Relaxed point defects in CuPN2 (I-42d)

Each is one defect in a periodic cell, named by the atoms that it adds and removes. Nearby atoms may have rearranged, and its site needn't be the most stable one. Unless it was free, the lattice is the bulk crystal's, which may come from another functional.

One interstitial N atom (Cu24N49P24, charge -3), loosely relaxed in r2SCAN:
97
Lattice="4.4608 -4.4608 7.6918 -4.4608 4.4608 7.6918 -4.4608 -8.9215 0" pbc="T T T"
N -0.915 -3.364 0.967
P -2.062 -4.285 1.832
Cu -4.425 -6.655 1.996
Cu 0.155 -2.153 2.029
N -3.33 -9.664 2.904
N -3.362 -5.166 2.855
N -1.122 0.736 2.865
N -1.306 -3.819 3.276
Cu -2.223 -6.611 3.809
P -4.434 -4.456 3.807
Cu -2.243 -2.148 3.79
P -0.012 0.009 3.83
P -0.03 -4.458 3.93
Cu 2.218 -2.256 3.877
N -3.72 -7.796 4.775
N -5.198 -5.557 4.799
N -3.755 -3.344 4.821
N -0.721 -1.094 4.826
N -0.674 -5.644 4.862
N 0.755 -3.346 4.877
P -4.446 -6.675 5.724
Cu -2.252 0.013 5.738
Cu -2.239 -8.91 5.769
P 0.058 -6.729 5.83
Cu 2.226 -4.558 5.824
Cu -6.703 -4.479 5.795
Cu -2.214 -4.472 5.774
P -4.487 -2.246 5.767
P 0.004 -2.218 5.785
N -1.145 -11.868 6.736
N -1.144 -7.452 6.719
N -5.551 -7.413 6.677
N -3.345 -5.956 6.711
N -5.609 -2.96 6.732
N -1.111 -2.958 6.742
N -3.336 -1.513 6.716
N 1.105 -1.464 6.74
N -3.36 2.904 6.709
N 1.127 -6.024 6.793
Cu 0.064 -4.517 7.644
Cu -4.304 -0.1 7.589
P -2.248 -11.126 7.704
Cu -0.051 -8.951 7.718
Cu -4.473 -8.9 7.672
P -6.659 -6.701 7.66
P -2.229 -6.693 7.669
Cu -4.458 -4.444 7.66
P -6.725 -2.242 7.75
P -2.224 -2.232 7.702
Cu -4.474 4.38 7.696
P 2.404 -6.892 7.804
N 2.875 -5.439 8.533
N -2.975 -7.789 8.648
N -5.936 -5.556 8.616
N -1.525 -5.561 8.634
N -7.486 -3.435 8.61
N -2.757 1.114 8.637
N -1.515 -10.017 8.658
N 1.256 -7.811 8.672
N -2.977 -3.342 8.652
N 1.449 -3.26 8.692
N -1.486 -1.139 8.682
N -6.061 -1.277 8.795
P -2.221 -8.891 9.614
Cu -4.466 -6.683 9.61
Cu -0.058 -6.655 9.603
P -6.696 -4.472 9.594
P -2.251 -4.466 9.609
P 2.215 -4.449 9.555
Cu -4.443 -2.177 9.595
Cu -0.016 -2.207 9.635
P -2.201 0.02 9.632
N 1.104 -5.181 10.541
N -3.335 -9.619 10.567
N -1.149 -8.163 10.605
N -3.372 -5.195 10.561
N -5.594 -3.742 10.569
N -1.145 -3.735 10.577
N -3.36 -0.67 10.585
N -1.084 0.758 10.591
Cu -2.202 -11.129 11.515
P -4.424 -8.878 11.537
Cu -2.235 -6.658 11.534
P -4.482 -4.456 11.539
P -0.002 -4.465 11.509
Cu -2.264 -2.194 11.499
N 0.752 -3.327 12.415
N -3.711 -7.769 12.516
N -5.207 -5.583 12.499
N -0.72 -5.577 12.482
N -3.732 -3.389 12.502
N -0.684 -1.059 12.453
P -0.031 -2.245 13.391
P -4.48 -6.682 13.486
Cu -2.239 -4.556 13.514
N -1.291 -2.893 14.05
N -3.371 -5.968 14.455

One interstitial N atom (Cu24N49P24, charge +2, atomic moments summing to 0.9 μB), loosely relaxed in r2SCAN:
97
Lattice="4.4608 -4.4608 7.6918 -4.4608 4.4608 7.6918 -4.4608 -8.9215 0" pbc="T T T"
N -4.053 -7.801 0.958
P -2.218 -4.46 1.923
Cu 0.01 -2.238 1.943
Cu -4.735 -6.601 2.189
N -3.334 -9.636 2.866
N -3.344 -5.223 2.864
N -1.116 -3.737 2.894
N -1.181 0.71 2.971
Cu -2.202 -6.697 3.845
P 0.009 -4.466 3.846
P -4.444 -4.448 3.839
Cu -2.218 -2.219 3.829
P 0.003 -0.008 3.864
N -3.717 -7.805 4.8
N -5.177 -5.563 4.806
N -0.717 -5.587 4.804
N -3.683 -3.342 4.779
N 0.747 -3.346 4.799
N -0.728 -1.131 4.804
P -4.399 -2.219 5.731
Cu -2.223 -8.927 5.764
P -4.445 -6.688 5.765
P 0.013 -6.694 5.773
Cu -6.662 -4.468 5.763
Cu -2.209 -4.477 5.765
Cu 2.198 -4.491 5.757
P 0 -2.243 5.766
Cu -2.208 -0.015 5.79
N -1.184 -11.859 6.638
N -5.576 -7.42 6.711
N -1.108 -7.428 6.724
N -3.334 -5.954 6.724
N 1.122 -5.96 6.742
N -5.508 -2.963 6.692
N -1.106 -2.978 6.73
N -3.313 -1.49 6.722
N 1.092 -1.48 6.729
N -3.346 2.981 6.746
Cu 4.181 -4.551 7.424
P -6.558 -2.148 7.613
Cu -4.465 -8.91 7.705
Cu 0.006 -8.925 7.682
P -2.216 -6.682 7.685
P 2.227 -6.71 7.699
Cu -4.438 -4.476 7.686
Cu 0.009 -4.457 7.694
P -2.209 -2.232 7.695
P 2.206 -2.209 7.674
Cu -4.411 0.025 7.672
P -2.22 2.219 7.689
N -1.516 -10.003 8.622
N 1.495 -7.83 8.647
N -1.48 -5.567 8.643
N -5.892 -1.08 8.642
N -2.966 -7.784 8.652
N -5.899 -5.611 8.657
N 2.949 -5.608 8.684
N -7.204 -3.347 8.654
N -2.957 -3.344 8.652
N 1.521 -3.342 8.652
N -1.478 -1.115 8.656
N -2.948 1.121 8.663
P -2.236 -8.898 9.606
Cu -4.431 -6.705 9.643
Cu 0.002 -6.696 9.593
P -2.209 -4.458 9.609
P 2.21 -4.474 9.625
Cu -4.436 -2.228 9.612
Cu 0.011 -2.234 9.627
P -2.213 -0.004 9.619
P -6.562 -4.55 9.696
N -3.336 -9.649 10.574
N -1.101 -8.182 10.567
N -3.309 -5.2 10.583
N 1.094 -5.207 10.566
N -5.509 -3.73 10.609
N -1.107 -3.714 10.577
N -3.337 -0.733 10.571
N -1.109 0.737 10.592
P -4.449 -8.92 11.54
Cu -6.688 -6.668 11.517
Cu -2.21 -6.701 11.531
P 0.002 -4.453 11.533
Cu -2.225 -2.218 11.536
Cu -2.252 -11.124 11.554
P -4.392 -4.463 11.568
N -3.709 -7.81 12.509
N -5.162 -5.563 12.503
N -0.715 -5.573 12.496
N -3.676 -3.346 12.525
N 0.749 -3.348 12.502
N -0.72 -1.118 12.502
P -4.451 -6.689 13.449
Cu -2.2 -4.489 13.482
P 0.008 -2.244 13.457
N -3.33 -5.981 14.446
N -1.107 -2.972 14.426

One interstitial N atom (Cu24N49P24, charge -2, atomic moments summing to 0.9 μB), loosely relaxed in r2SCAN:
97
Lattice="4.4608 -4.4608 7.6918 -4.4608 4.4608 7.6918 -4.4608 -8.9215 0" pbc="T T T"
N -0.934 -3.353 0.986
P -2.099 -4.303 1.843
Cu -4.42 -6.65 1.973
Cu 0.043 -2.122 2.032
N -3.332 -5.175 2.849
N -3.34 -9.66 2.896
N -1.117 0.749 2.879
N -1.275 -3.782 3.241
P -4.464 -8.899 3.844
Cu -2.203 -6.617 3.816
P -4.422 -4.466 3.804
Cu -2.248 -2.144 3.813
P -0.016 -4.451 3.929
Cu 2.226 -2.241 3.869
N -3.707 -7.792 4.786
N -5.181 -5.564 4.794
N -3.736 -3.35 4.812
N -0.714 -1.091 4.824
N -0.669 -5.622 4.869
N 0.765 -3.336 4.868
P -4.441 -6.675 5.737
Cu -2.241 0.005 5.742
Cu -2.231 -8.914 5.781
P 0.062 -6.721 5.829
Cu -6.701 -4.489 5.778
Cu -2.209 -4.477 5.782
Cu 2.231 -4.545 5.822
P -4.477 -2.256 5.753
P 0.007 -2.215 5.786
N -1.143 -11.876 6.731
N -5.555 -7.412 6.684
N -1.132 -7.443 6.723
N -3.341 -5.955 6.722
N -5.601 -2.973 6.716
N -1.115 -2.952 6.737
N -3.352 -1.504 6.723
N 1.107 -1.467 6.747
N -3.366 2.914 6.714
N 1.152 -6.017 6.788
Cu -4.426 -0.096 7.586
P -2.243 -11.132 7.703
Cu -0.051 -8.965 7.695
Cu -4.473 -8.9 7.685
P -6.667 -6.7 7.663
P -2.223 -6.692 7.677
Cu -4.458 -4.451 7.668
Cu 0.063 -4.516 7.653
P -6.717 -2.253 7.717
P -2.23 -2.231 7.7
P 2.368 -6.871 7.801
N -5.947 -5.561 8.623
N -1.516 -5.559 8.638
N 2.918 -5.47 8.594
N -7.473 -3.41 8.619
N -2.805 1.113 8.631
N -1.51 -10.027 8.661
N -2.965 -7.793 8.652
N 1.245 -7.814 8.667
N -2.979 -3.34 8.653
N 1.46 -3.282 8.682
N -6.011 -1.229 8.712
N -1.498 -1.131 8.674
P -2.219 -8.901 9.618
Cu -4.464 -6.687 9.611
Cu -0.057 -6.649 9.618
P -6.695 -4.468 9.596
P -2.248 -4.462 9.61
P 2.222 -4.437 9.581
Cu -4.463 -2.201 9.621
Cu -0.017 -2.211 9.624
P -2.214 0.022 9.624
N -3.342 -9.629 10.565
N -1.134 -8.178 10.601
N -3.368 -5.195 10.562
N 1.11 -5.179 10.55
N -5.595 -3.74 10.575
N -1.139 -3.732 10.577
N -3.371 -0.674 10.575
N -1.098 0.752 10.586
Cu -2.211 -11.12 11.528
P -4.438 -8.891 11.532
Cu -2.231 -6.671 11.528
P -4.475 -4.457 11.54
P -0.002 -4.464 11.513
Cu -2.264 -2.194 11.497
N 0.756 -3.335 12.43
N -3.719 -7.783 12.506
N -5.205 -5.581 12.498
N -0.718 -5.582 12.483
N -3.726 -3.378 12.5
N -0.701 -1.08 12.455
P -0.022 -2.247 13.394
P -4.479 -6.691 13.473
Cu -2.255 -4.554 13.476
N -1.247 -2.947 14.106
N -3.366 -5.975 14.437
Cu -0.019 -0.048 15.366

One interstitial Cu atom (Cu25N48P24, charge +1), loosely relaxed in r2SCAN:
97
Lattice="4.4608 -4.4608 7.6918 -4.4608 4.4608 7.6918 -4.4608 -8.9215 0" pbc="T T T"
Cu -4.484 -6.687 1.927
P -2.316 -4.435 1.912
Cu -0.252 -2.005 2.258
N -1.139 -3.727 2.837
N -3.346 -9.629 2.905
N -3.399 -5.177 2.877
N -1.128 0.767 2.901
Cu -2.261 -6.663 3.833
P -0.007 -4.453 3.806
P -4.504 -4.45 3.835
P -4.465 -8.879 3.865
Cu -2.261 -2.215 3.858
N 0.732 -3.332 4.749
N -3.719 -7.771 4.809
N -5.211 -5.556 4.811
N -0.751 -5.564 4.754
N -3.741 -3.349 4.781
N -0.728 -1.095 4.817
P -0.042 -6.67 5.744
Cu -2.228 -4.459 5.727
Cu 2.21 -4.443 5.725
P -4.469 -2.255 5.748
P 0.023 -2.231 5.745
Cu -2.237 -8.912 5.787
P -4.445 -6.653 5.762
Cu -6.703 -4.452 5.772
Cu -2.217 0.021 5.775
N -1.138 -11.898 6.724
N -5.552 -7.395 6.715
N -1.142 -7.407 6.708
N -3.342 -5.919 6.732
N 1.036 -5.89 6.708
N -5.595 -2.966 6.739
N -1.056 -3.01 6.706
N -3.244 -1.579 6.656
N 1.124 -1.494 6.707
N -3.348 2.982 6.747
P -2.237 -11.139 7.687
Cu -4.448 -8.919 7.656
Cu -0.026 -8.901 7.659
P -6.631 -6.65 7.682
P -2.24 -6.678 7.69
P 2.126 -6.612 7.679
Cu 4.426 -4.463 7.703
Cu -4.451 -4.431 7.7
Cu -0.005 -4.448 7.718
P -6.769 -2.253 7.679
P -2.15 -2.286 7.675
Cu -4.413 -1.022 7.996
Cu -4.561 1.134 8.092
N -1.497 -10.019 8.637
N -2.981 -7.798 8.639
N 1.433 -7.759 8.644
N 2.893 -5.515 8.643
N -7.467 -3.368 8.65
N -2.916 -3.376 8.641
N -1.452 -1.139 8.636
N -1.488 -5.592 8.671
N -5.934 -5.531 8.651
N 1.471 -3.3 8.67
N -6.111 -1.135 8.682
N -2.821 1.15 8.675
P -2.24 -8.91 9.598
Cu -4.456 -6.677 9.621
Cu -0.018 -6.663 9.643
P -2.215 -4.484 9.635
P -6.7 -4.449 9.616
P 2.193 -4.407 9.638
Cu -0.003 -2.234 9.64
P -2.167 -0.009 9.6
Cu -4.286 -2.404 9.863
N -3.343 -0.717 10.524
N -3.336 -9.655 10.57
N -1.147 -8.167 10.574
N -3.354 -5.198 10.586
N 1.103 -5.165 10.607
N -5.594 -3.724 10.596
N -1.127 -3.726 10.608
N -1.085 0.73 10.57
P -4.437 -8.911 11.527
Cu -6.673 -6.697 11.521
Cu -2.236 -2.214 11.536
Cu -2.235 -6.678 11.551
P -4.474 -4.47 11.552
P -0.013 -4.447 11.573
Cu 2.212 -2.216 11.559
N -3.727 -7.801 12.5
N -5.216 -5.582 12.497
N -0.742 -5.561 12.538
N -3.748 -3.337 12.505
N 0.718 -3.336 12.541
N -0.736 -1.088 12.478
P -0.013 -2.185 13.446
P -4.491 -6.702 13.45
Cu -2.258 -4.454 13.476
N -3.386 -5.962 14.409
N -1.232 -2.861 14.363

One interstitial P atom (Cu24N48P25, charge +3), loosely relaxed in r2SCAN:
97
Lattice="4.4608 -4.4608 7.6918 -4.4608 4.4608 7.6918 -4.4608 -8.9215 0" pbc="T T T"
Cu -4.428 -6.738 1.952
P -2.083 -4.531 2.009
Cu 0.062 -2.219 1.968
N -3.352 -5.155 2.827
N -3.349 -9.631 2.881
N -1.034 -3.73 2.944
N -1.134 0.751 2.892
Cu -2.249 -11.119 3.839
P -4.463 -8.905 3.847
Cu -2.26 -6.651 3.811
P -4.473 -4.461 3.839
Cu -2.2 -2.198 3.825
P 0.083 -4.459 3.878
N -3.732 -7.786 4.801
N -5.217 -5.58 4.762
N -0.7 -5.531 4.841
N -3.722 -3.33 4.752
N -0.729 -1.116 4.79
N 0.779 -3.35 4.864
Cu 2.328 -4.341 5.622
P -4.506 -6.684 5.743
P -0.094 -6.723 5.725
Cu -6.678 -4.452 5.747
Cu -2.256 -4.442 5.741
P -4.438 -2.221 5.733
Cu -2.238 -8.93 5.802
P -0.015 -2.214 5.772
Cu -2.226 0.006 5.763
N -1.293 -7.333 6.644
N -1.098 -11.864 6.74
N -5.6 -7.425 6.711
N -3.449 -5.888 6.716
N -5.545 -2.971 6.688
N -1.132 -2.96 6.715
N -3.333 -1.481 6.687
N 1.097 -1.485 6.73
N -3.32 2.994 6.714
N 0.922 -6.371 7.097
Cu -0.108 -9.556 7.687
Cu -4.483 -8.893 7.674
P -6.688 -6.681 7.691
P -2.365 -6.619 7.669
P 2.528 -6.648 7.713
Cu -4.496 -4.421 7.7
Cu -0.023 -4.418 7.675
P -6.631 -2.256 7.672
P 2.178 -2.254 7.674
P -2.237 -2.202 7.675
Cu -4.402 -0.041 7.681
P 0.286 -7.591 8.208
N -1.586 -5.495 8.606
N 3.086 -5.467 8.623
N 1.465 -3.399 8.602
N -7.398 -3.328 8.646
N -5.904 -1.125 8.632
N -1.492 -1.094 8.631
N -2.982 1.125 8.643
N -1.606 -10.097 8.717
N -2.991 -7.781 8.65
N -5.956 -5.571 8.661
N -3.001 -3.281 8.655
N 1.871 -7.734 8.75
P -2.311 -8.919 9.62
Cu -4.481 -6.67 9.626
P -6.684 -4.454 9.615
P -2.281 -4.386 9.611
P 2.238 -4.441 9.61
Cu -4.459 -2.221 9.648
Cu -0.012 -2.244 9.583
P -2.23 0.008 9.595
Cu -0.403 -6.515 9.925
N 1.097 -5.21 10.528
N -3.41 -9.667 10.553
N -1.193 -8.212 10.619
N -3.361 -5.161 10.578
N -5.592 -3.702 10.595
N -1.13 -3.686 10.567
N -3.309 -0.746 10.588
N -1.138 0.759 10.566
Cu -2.243 -11.124 11.508
Cu -2.29 -6.655 11.53
P -4.485 -4.455 11.535
P 0.004 -4.422 11.512
P -0.029 0.015 11.505
Cu -2.253 -2.231 11.645
N 0.77 -3.321 12.448
N -3.724 -7.812 12.462
N -5.201 -5.572 12.503
N -0.721 -5.557 12.465
N -3.755 -3.355 12.532
N -0.743 -1.093 12.501
P -4.454 -6.712 13.416
Cu -2.194 -4.464 13.423
P 0.08 -2.196 13.404
N -3.266 -5.994 14.345
N -1.031 -2.958 14.349
Cu -4.385 -8.85 15.336

One interstitial P atom (Cu24N48P25, charge +2, atomic moments summing to 0.8 μB), loosely relaxed in r2SCAN:
97
Lattice="4.4608 -4.4608 7.6918 -4.4608 4.4608 7.6918 -4.4608 -8.9215 0" pbc="T T T"
Cu -4.426 -6.726 1.943
P -2.081 -4.517 1.995
Cu 0.056 -2.222 1.972
N -3.343 -5.151 2.827
N -3.35 -9.635 2.884
N -1.023 -3.74 2.947
N -1.129 0.752 2.891
Cu -2.248 -11.125 3.842
P -4.465 -8.906 3.848
Cu -2.261 -6.647 3.812
P -4.472 -4.456 3.827
Cu -2.201 -2.205 3.83
P 0.088 -4.465 3.882
N -3.735 -7.788 4.804
N -5.209 -5.581 4.758
N -0.692 -5.539 4.838
N -3.723 -3.33 4.752
N -0.725 -1.119 4.795
N 0.783 -3.353 4.865
Cu 2.319 -4.364 5.632
P -4.502 -6.679 5.745
P -0.082 -6.724 5.739
Cu -6.678 -4.453 5.744
Cu -2.253 -4.445 5.735
P -4.443 -2.223 5.731
Cu -2.234 -8.931 5.819
P -0.012 -2.222 5.775
Cu -2.226 0.006 5.759
N -1.304 -7.313 6.637
N -1.108 -11.879 6.732
N -5.599 -7.425 6.71
N -3.457 -5.882 6.722
N -5.542 -2.978 6.69
N -1.133 -2.961 6.718
N -3.335 -1.483 6.684
N 1.099 -1.494 6.733
N -3.316 2.994 6.711
N 0.937 -6.343 7.065
Cu -8.847 -4.394 7.649
Cu -0.103 -9.526 7.669
Cu -4.476 -8.895 7.674
P -6.687 -6.682 7.689
P 2.504 -6.658 7.724
P -2.358 -6.607 7.671
Cu -4.497 -4.419 7.702
Cu -0.024 -4.437 7.684
P -6.634 -2.258 7.67
P 2.184 -2.259 7.681
P -2.243 -2.204 7.674
Cu -4.407 -0.035 7.67
P 0.277 -7.587 8.206
N -2.984 -7.781 8.646
N -1.613 -5.47 8.603
N 3.087 -5.465 8.618
N 1.464 -3.401 8.606
N -7.395 -3.334 8.647
N -5.903 -1.133 8.631
N -1.496 -1.092 8.625
N -2.979 1.124 8.642
N -1.598 -10.106 8.711
N -5.957 -5.575 8.665
N -3.015 -3.264 8.664
N 1.88 -7.722 8.772
P -2.295 -8.922 9.612
Cu -4.474 -6.674 9.625
P -6.686 -4.456 9.618
P -2.291 -4.379 9.612
P 2.242 -4.442 9.607
Cu -0.02 -2.247 9.585
P -2.231 0.006 9.593
Cu -4.471 -2.217 9.656
Cu -0.387 -6.473 9.9
N -3.41 -9.667 10.539
N 1.107 -5.197 10.542
N -1.194 -8.22 10.619
N -3.368 -5.156 10.58
N -5.599 -3.707 10.604
N -1.135 -3.684 10.571
N -3.303 -0.749 10.59
N -1.138 0.756 10.563
Cu -2.24 -11.12 11.51
Cu -2.284 -6.651 11.527
P -4.49 -4.459 11.542
P 0.005 -4.422 11.513
P -0.025 0.01 11.498
Cu -2.257 -2.237 11.649
N 0.77 -3.317 12.449
N -3.73 -7.818 12.454
N -5.204 -5.582 12.505
N -0.72 -5.552 12.472
N -3.759 -3.361 12.533
N -0.74 -1.095 12.496
P -4.454 -6.722 13.421
Cu -2.198 -4.462 13.434
P 0.078 -2.197 13.406
N -3.268 -6.022 14.34
N -1.031 -2.947 14.357

N in place of one Cu atom (Cu23N49P24, charge -2), loosely relaxed in r2SCAN:
96
Lattice="4.4608 -4.4608 7.6918 -4.4608 4.4608 7.6918 -4.4608 -8.9215 0" pbc="T T T"
Cu -4.543 -6.988 1.536
P -2.207 -4.48 1.912
Cu -0.019 -2.195 1.873
N -1.127 0.736 2.846
N -3.34 -9.659 2.853
N -3.317 -5.229 2.854
N -1.126 -3.722 2.889
Cu -2.207 -6.714 3.826
P -4.43 -4.506 3.804
Cu -2.252 -2.231 3.81
P -0.007 0 3.795
Cu -2.224 2.218 3.845
Cu -2.175 -11.095 3.902
P -0.02 -4.452 3.851
N -3.722 -7.833 4.785
N -5.167 -5.602 4.784
N -0.732 -5.591 4.815
N -3.708 -3.371 4.773
N 0.671 -3.308 4.786
N -0.782 -1.098 4.756
Cu -2.2 -8.986 5.715
Cu 2.107 -4.576 5.729
P -4.426 -2.255 5.747
P -0.083 -2.211 5.735
P -4.449 -6.72 5.751
P -0.002 -6.72 5.78
Cu -6.677 -4.487 5.781
Cu -2.238 -4.488 5.765
Cu -2.237 0.018 5.766
N 2.927 -2.973 6.527
N -1.119 -7.453 6.738
N -5.554 -7.438 6.731
N -3.333 -5.985 6.715
N -5.493 -2.996 6.732
N -1.165 -2.974 6.716
N -3.335 -1.498 6.726
N 0.947 -1.433 6.742
N -3.289 2.934 6.724
N 1.089 -5.986 6.755
N -0.219 -12.289 7.282
Cu 0.021 -9.062 7.712
P -6.677 -6.684 7.693
P -2.226 -6.709 7.692
P 2.23 -6.693 7.711
Cu -4.43 -4.497 7.677
Cu -0.027 -4.468 7.676
P -6.559 -2.217 7.724
P -2.251 -2.238 7.709
P 2.045 -2.215 7.666
Cu -4.419 0.049 7.683
Cu -0.056 0.04 7.72
N -1.593 -10.049 8.59
N 1.497 -7.851 8.634
N -2.971 -7.797 8.668
N -5.911 -5.602 8.668
N -1.497 -5.584 8.653
N 2.903 -5.603 8.677
N -2.97 -3.36 8.678
N -7.18 -3.28 8.743
N 1.407 -3.345 8.677
N -5.832 -1.075 8.668
N -1.519 -1.127 8.681
N -2.943 1.123 8.672
P -2.244 -8.946 9.6
Cu -4.455 -6.704 9.649
Cu 0.02 -6.711 9.627
P -6.625 -4.467 9.631
P -2.233 -4.483 9.637
P 2.213 -4.465 9.582
P -2.23 0.008 9.644
Cu -4.44 -2.274 9.71
Cu -0.035 -2.216 9.657
N -1.093 -8.237 10.539
N -3.353 -9.66 10.578
N -3.308 -5.232 10.618
N 1.104 -5.183 10.575
N -1.124 -3.738 10.593
N -3.35 -0.72 10.598
N -1.115 0.729 10.612
N -5.52 -3.81 10.663
Cu -2.19 -6.736 11.543
P 0.007 -4.456 11.548
P -4.437 -8.908 11.576
P -4.416 -4.544 11.637
Cu -2.223 -2.223 11.577
N -3.67 -7.816 12.488
N -0.698 -5.596 12.49
N -3.697 -3.357 12.531
N 0.73 -3.336 12.506
N -0.716 -1.107 12.523
N -5.101 -5.637 12.632
Cu -2.148 -4.436 13.49
P 0.029 -2.197 13.498
P -4.359 -6.848 13.697
N -3.145 -5.911 14.401
N -1.102 -2.938 14.432

N in place of one Cu atom (Cu23N49P24, charge -1, atomic moments summing to 0.9 μB), loosely relaxed in r2SCAN:
96
Lattice="4.4608 -4.4608 7.6918 -4.4608 4.4608 7.6918 -4.4608 -8.9215 0" pbc="T T T"
Cu -4.528 -6.954 1.449
P -2.213 -4.475 1.917
Cu -0.019 -2.202 1.874
N -3.344 -9.657 2.85
N -1.12 0.741 2.836
N -3.325 -5.234 2.855
N -1.121 -3.724 2.891
Cu -2.204 -6.71 3.832
P -4.427 -4.505 3.819
P -0.014 -4.456 3.849
Cu -2.252 -2.239 3.818
P -0.008 -0.002 3.797
Cu -2.182 -11.097 3.892
Cu -2.22 2.205 3.861
N -3.724 -7.834 4.783
N -5.166 -5.606 4.789
N -0.726 -5.589 4.814
N -3.709 -3.371 4.785
N 0.695 -3.317 4.798
N -0.775 -1.104 4.756
Cu -2.195 -8.971 5.702
Cu 2.15 -4.507 5.731
P -0.077 -2.213 5.736
P -4.448 -6.723 5.757
P 0.007 -6.715 5.774
Cu -6.659 -4.501 5.794
Cu -2.231 -4.49 5.771
P -4.431 -2.25 5.752
Cu -2.237 0.016 5.767
N -1.461 -11.837 6.581
N -1.112 -7.451 6.733
N -5.556 -7.442 6.734
N -3.331 -5.989 6.72
N 1.104 -5.974 6.742
N -5.514 -2.987 6.731
N -1.154 -2.971 6.72
N -3.336 -1.5 6.728
N 0.969 -1.432 6.734
N -3.299 2.937 6.726
N -0.232 -12.351 7.282
Cu -0.003 -8.995 7.683
P -6.682 -6.686 7.692
P -2.221 -6.713 7.693
P 2.229 -6.695 7.712
Cu -4.432 -4.496 7.684
Cu -0.034 -4.483 7.669
P -6.573 -2.218 7.725
P -2.248 -2.238 7.708
P 2.02 -2.199 7.7
Cu -4.419 0.045 7.686
Cu -0.05 0.04 7.728
N -1.568 -10.073 8.624
N 1.49 -7.847 8.638
N -2.957 -7.817 8.665
N -5.919 -5.595 8.664
N -1.495 -5.59 8.656
N 2.904 -5.606 8.68
N -2.967 -3.362 8.672
N 1.412 -3.361 8.669
N -7.216 -3.278 8.746
N -5.851 -1.073 8.66
N -1.514 -1.128 8.679
N -2.944 1.122 8.674
P -2.237 -8.94 9.624
Cu -4.454 -6.708 9.642
Cu 0.018 -6.71 9.627
P -6.631 -4.47 9.633
P -2.23 -4.483 9.633
P 2.212 -4.48 9.594
P -2.229 0.006 9.64
Cu -4.442 -2.266 9.691
Cu -0.029 -2.22 9.652
N -3.347 -9.67 10.587
N -1.092 -8.233 10.557
N -3.31 -5.235 10.607
N 1.104 -5.189 10.586
N -5.525 -3.799 10.649
N -1.121 -3.736 10.589
N -3.344 -0.724 10.6
N -1.11 0.725 10.607
Cu -2.196 -6.732 11.544
P -4.444 -8.922 11.571
P -4.414 -4.532 11.614
P 0.001 -4.458 11.551
Cu -2.22 -2.231 11.569
N -3.675 -7.832 12.498
N -0.711 -5.593 12.497
N -3.694 -3.36 12.525
N 0.726 -3.336 12.505
N -0.727 -1.106 12.532
N -5.105 -5.636 12.595
Cu -2.171 -4.453 13.493
P 0.023 -2.207 13.502
P -4.367 -6.831 13.641
N -3.21 -5.919 14.428
N -1.107 -2.947 14.435

N in place of one Cu atom (Cu23N49P24, charge +1, atomic moments summing to 0.9 μB), loosely relaxed in r2SCAN:
96
Lattice="4.4608 -4.4608 7.6918 -4.4608 4.4608 7.6918 -4.4608 -8.9215 0" pbc="T T T"
N -0.333 -1.052 0.904
Cu -4.441 -6.704 1.872
P -2.217 -4.458 1.913
Cu 0.283 -2.282 2.156
N -3.335 -5.173 2.873
N -1.094 -3.689 2.858
N -1.104 0.734 2.858
N -3.281 -9.632 2.954
Cu -6.682 -6.694 3.846
Cu -2.229 -6.688 3.807
P 0.003 -4.459 3.842
P -4.456 -4.449 3.837
Cu -2.246 -2.216 3.828
P -4.449 -8.902 3.858
N -3.719 -7.782 4.795
N -5.19 -5.565 4.796
N -0.756 -5.567 4.78
N -3.729 -3.325 4.792
N 0.732 -3.34 4.804
N -0.738 -1.103 4.791
P -0.042 -6.7 5.724
Cu -2.241 -4.446 5.75
Cu -2.238 0.011 5.748
Cu -2.228 -8.922 5.766
P -4.45 -6.675 5.762
Cu -6.699 -4.46 5.802
Cu 2.236 -4.446 5.808
P -4.469 -2.225 5.768
P -0.007 -2.218 5.763
N -3.266 2.936 6.64
N -1.149 -11.881 6.728
N -5.541 -7.435 6.727
N -1.129 -7.424 6.717
N 1.074 -5.955 6.684
N -3.34 -5.939 6.724
N -5.581 -2.961 6.725
N -1.123 -2.961 6.715
N -3.347 -1.491 6.723
N 1.094 -1.471 6.724
P 2.144 -6.766 7.582
P -2.223 -11.119 7.663
Cu -4.465 -8.915 7.705
Cu -0.002 -8.927 7.672
P -6.677 -6.688 7.655
P -2.237 -6.684 7.687
Cu -4.468 -4.457 7.684
Cu -0.004 -4.445 7.683
P -6.702 -2.237 7.701
P -2.239 -2.234 7.681
Cu -4.453 0 7.689
N -5.971 -5.578 8.647
N -1.488 -5.568 8.642
N 2.857 -5.51 8.571
N -2.971 -3.347 8.644
N -5.947 -1.083 8.626
N -2.938 1.095 8.622
N -1.501 -10.023 8.655
N -2.966 -7.792 8.659
N 1.487 -7.793 8.652
N -7.398 -3.311 8.677
N 1.452 -3.284 8.656
N -1.494 -1.127 8.651
P -2.236 -8.91 9.618
Cu -4.468 -6.683 9.608
Cu -0.005 -6.691 9.59
P -2.24 -4.462 9.605
P -6.68 -4.43 9.588
Cu -4.465 -2.224 9.602
Cu -0.023 -2.206 9.631
P -2.216 -0.009 9.607
P 2.139 -4.338 9.673
N -3.344 -9.649 10.588
N -1.114 -8.176 10.572
N -3.341 -5.206 10.571
N 1.088 -5.183 10.572
N -5.554 -3.727 10.564
N -1.132 -3.723 10.572
N -3.346 -0.731 10.568
N -1.113 0.732 10.58
Cu -6.648 -6.701 11.528
P -4.46 -4.476 11.53
P -0.037 -4.454 11.549
Cu -2.231 -2.223 11.536
P -4.46 -8.915 11.554
Cu -2.241 -6.697 11.555
N -3.732 -7.808 12.521
N -5.19 -5.582 12.504
N -0.755 -5.568 12.508
N -3.734 -3.345 12.483
N 0.72 -3.345 12.481
N -0.739 -1.11 12.508
P -4.48 -6.709 13.492
Cu -2.253 -4.45 13.476
P 0.029 -2.209 13.455
N -3.353 -5.957 14.429
N -1.102 -2.946 14.423
